Relaxed structures: RhIr2Te6

Films of RhIr2Te6 were cut with (100) or (110) faces. Each has the bulk's composition, and bare surfaces. Indices refer to the conventional cell of the ordered crystal (C2/m). The in-plane lattice was held at the bulk's, and all atoms relaxed.

RhIr2Te6 (C2/m), relaxed in r2SCAN+D3(BJ) (our DFT code):
{"group": "C2/m", "cell": {"a": 19.972, "b": 4.009, "c": 5.345, "beta": 90.49}, "sites": [["Ir", "4i", 0.1595, 0.5, 0.4953], ["Rh", "2a", 0, 0, 0], ["Te", "4i", 0.0442, 0.5, 0.7188], ["Te", "4i", 0.1205, 0, 0.2107], ["Te", "4i", 0.219, 0, 0.7416]]}

RhIr2Te6 (C2/m), relaxed in LDA (SIESTA):
{"group": "C2/m", "cell": {"a": 19.95, "b": 4.01, "c": 5.316, "beta": 90.67}, "sites": [["Ir", "4i", 0.1594, 0.5, 0.4968], ["Rh", "2a", 0, 0, 0], ["Te", "4i", 0.0443, 0.5, 0.7215], ["Te", "4i", 0.1209, 0, 0.2095], ["Te", "4i", 0.2196, 0, 0.7465]]}

The (100) surface of RhIr2Te6 (C2/m), 10.0 Å film, relaxed in r2SCAN (our DFT code):
9
Lattice="4.0265 0 0 0 5.41 0 0 0 21.74" pbc="T T F"
Te 2.013 4.072 6.635
Ir 0 2.812 7.776
Te 2.013 1.222 8.378
Te 0 3.993 10.018
Rh 2.013 0.109 10.87
Te 0 1.636 11.722
Te 2.013 4.406 13.362
Ir 0 2.817 13.964
Te 2.013 1.557 15.105

The (100) surface of RhIr2Te6 (C2/m), 10.0 Å film, relaxed in PBEsol (our DFT code):
9
Lattice="4.0149 0 0 0 5.2871 0 0 0 21.74" pbc="T T F"
Te 2.007 3.98 6.655
Ir 0 2.731 7.783
Te 2.007 1.177 8.398
Te 0 3.913 10.016
Rh 2.007 0.107 10.87
Te 0 1.588 11.724
Te 2.007 4.324 13.342
Ir 0 2.77 13.957
Te 2.007 1.521 15.085

The (100) surface of RhIr2Te6 (C2/m), 10.0 Å film, relaxed in r2SCAN+D3(BJ) (our DFT code):
9
Lattice="4.0098 0 0 0 5.3487 0 0 0 21.74" pbc="T T F"
Te 2.005 4.039 6.631
Ir 0 2.776 7.774
Te 2.005 1.2 8.384
Te 0 3.945 10.016
Rh 2.005 0.108 10.87
Te 0 1.62 11.724
Te 2.005 4.365 13.356
Ir 0 2.789 13.966
Te 2.005 1.526 15.109

The (100) surface of RhIr2Te6 (C2/m), 10.0 Å film, relaxed in LDA (SIESTA):
9
Lattice="4.0095 0 0 0 5.3164 0 0 0 21.74" pbc="T T F"
Te 2.005 4.013 6.624
Ir 0 2.744 7.774
Te 2.005 1.17 8.394
Te 0 3.93 10.014
Rh 2.005 0.107 10.87
Te 0 1.601 11.726
Te 2.005 4.362 13.346
Ir 0 2.788 13.966
Te 2.005 1.518 15.116

The (110) surface of RhIr2Te6 (C2/m), 7.9 Å film, relaxed in r2SCAN (our DFT code):
18
Lattice="5.41 0.0153 0 -0.0801 10.2176 0 0 0 20.5244" pbc="T T F"
Te 1.385 9.675 6.569
Te 3.796 5.289 7.296
Ir 2.762 7.685 7.302
Te 1.12 3.095 7.683
Rh 0.137 0.752 8.466
Te 4.287 8.745 8.96
Te 1.382 6.783 9.232
Ir 2.598 4.372 9.529
Te 3.841 2.092 9.947
Te 1.575 0.318 10.577
Ir 2.739 8.256 10.995
Te 3.955 5.845 11.293
Te 1.05 3.883 11.564
Rh 5.28 1.658 12.058
Te 4.217 9.533 12.841
Ir 2.575 4.943 13.222
Te 1.541 7.339 13.228
Te 3.952 2.953 13.956

The (110) surface of RhIr2Te6 (C2/m), 7.9 Å film, relaxed in PBEsol (our DFT code):
18
Lattice="5.2871 -0.0014 0 -0.1095 10.1608 0 0 0 20.5244" pbc="T T F"
Te 1.27 9.59 6.57
Te 3.679 5.225 7.309
Ir 2.627 7.601 7.288
Te 1.059 3.118 7.701
Rh 0.138 0.767 8.449
Te 4.152 8.693 8.921
Te 1.276 6.724 9.253
Ir 2.523 4.346 9.552
Te 3.76 2.078 9.947
Te 1.527 0.302 10.577
Ir 2.654 8.195 10.972
Te 3.901 5.817 11.272
Te 1.025 3.849 11.603
Rh 5.149 1.613 12.075
Te 4.118 9.423 12.823
Ir 2.55 4.94 13.236
Te 1.498 7.316 13.215
Te 3.907 2.951 13.955

The (110) surface of RhIr2Te6 (C2/m), 7.9 Å film, relaxed in r2SCAN+D3(BJ) (our DFT code):
18
Lattice="5.3487 0.0053 0 -0.0978 10.177 0 0 0 20.5244" pbc="T T F"
Te 1.349 9.639 6.554
Te 3.79 5.266 7.313
Ir 2.713 7.644 7.295
Te 1.126 3.08 7.665
Rh 0.129 0.757 8.457
Te 4.222 8.701 8.962
Te 1.336 6.741 9.221
Ir 2.574 4.352 9.53
Te 3.802 2.078 9.951
Te 1.549 0.313 10.573
Ir 2.679 8.216 10.994
Te 3.917 5.827 11.303
Te 1.032 3.867 11.562
Rh 5.222 1.634 12.068
Te 4.127 9.488 12.859
Ir 2.54 4.924 13.229
Te 1.463 7.302 13.211
Te 3.904 2.929 13.97

The (110) surface of RhIr2Te6 (C2/m), 7.9 Å film, relaxed in LDA (SIESTA):
18
Lattice="5.3163 -0.0016 0 -0.1104 10.175 0 0 0 20.5244" pbc="T T F"
Te 1.323 9.646 6.581
Te 3.747 5.238 7.316
Ir 2.648 7.616 7.307
Te 1.068 3.133 7.675
Rh 0.139 0.784 8.449
Te 4.194 8.705 8.934
Te 1.264 6.728 9.259
Ir 2.541 4.349 9.55
Te 3.778 2.081 9.952
Te 1.538 0.303 10.573
Ir 2.664 8.21 10.974
Te 3.942 5.831 11.265
Te 1.011 3.854 11.59
Rh 5.176 1.6 12.076
Te 4.137 9.425 12.849
Ir 2.558 4.942 13.217
Te 1.458 7.321 13.208
Te 3.882 2.912 13.943
